Relaxed crystal structures

CdZrF6 (Fm-3m), relaxed in r2SCAN:
{"group": "Fm-3m", "cell": {"a": 8.463}, "sites": [["Cd", "4a", 0, 0, 0], ["Zr", "4b", 0.5, 0.5, 0.5], ["F", "24e", 0.2622, 0, 0]]}

MgTiF6 (Fm-3m), relaxed in r2SCAN:
{"group": "Fm-3m", "cell": {"a": 7.688}, "sites": [["Mg", "4a", 0, 0, 0], ["Ti", "4b", 0.5, 0.5, 0.5], ["F", "24e", 0.2571, 0, 0]]}

ZrSnF6 (Fm-3m), relaxed in r2SCAN:
{"group": "Fm-3m", "cell": {"a": 8.829}, "sites": [["Sn", "4a", 0, 0, 0], ["Zr", "4b", 0.5, 0.5, 0.5], ["F", "24e", 0.2715, 0, 0]]}

LiNbF6 (Fm-3m), relaxed in r2SCAN:
{"group": "Fm-3m", "cell": {"a": 7.821}, "sites": [["Li", "4a", 0, 0, 0], ["Nb", "4b", 0.5, 0.5, 0.5], ["F", "24e", 0.2567, 0, 0]]}

BeTiF6 (Fm-3m), relaxed in r2SCAN:
{"group": "Fm-3m", "cell": {"a": 7.214}, "sites": [["Be", "4a", 0, 0, 0], ["Ti", "4b", 0.5, 0.5, 0.5], ["F", "24e", 0.2415, 0, 0]]}

BiAlF6 (Fm-3m), relaxed in r2SCAN:
{"group": "Fm-3m", "cell": {"a": 8.135}, "sites": [["Bi", "4a", 0, 0, 0], ["Al", "4b", 0.5, 0.5, 0.5], ["F", "24e", 0.2778, 0, 0]]}

ScInF6 (Fm-3m), relaxed in r2SCAN:
{"group": "Fm-3m", "cell": {"a": 8.166}, "sites": [["In", "4a", 0, 0, 0], ["Sc", "4b", 0.5, 0.5, 0.5], ["F", "24e", 0.2536, 0, 0]]}

MgZrCl6 (Fm-3m), relaxed in r2SCAN:
{"group": "Fm-3m", "cell": {"a": 9.932}, "sites": [["Mg", "4a", 0, 0, 0], ["Zr", "4b", 0.5, 0.5, 0.5], ["Cl", "24e", 0.2519, 0, 0]]}
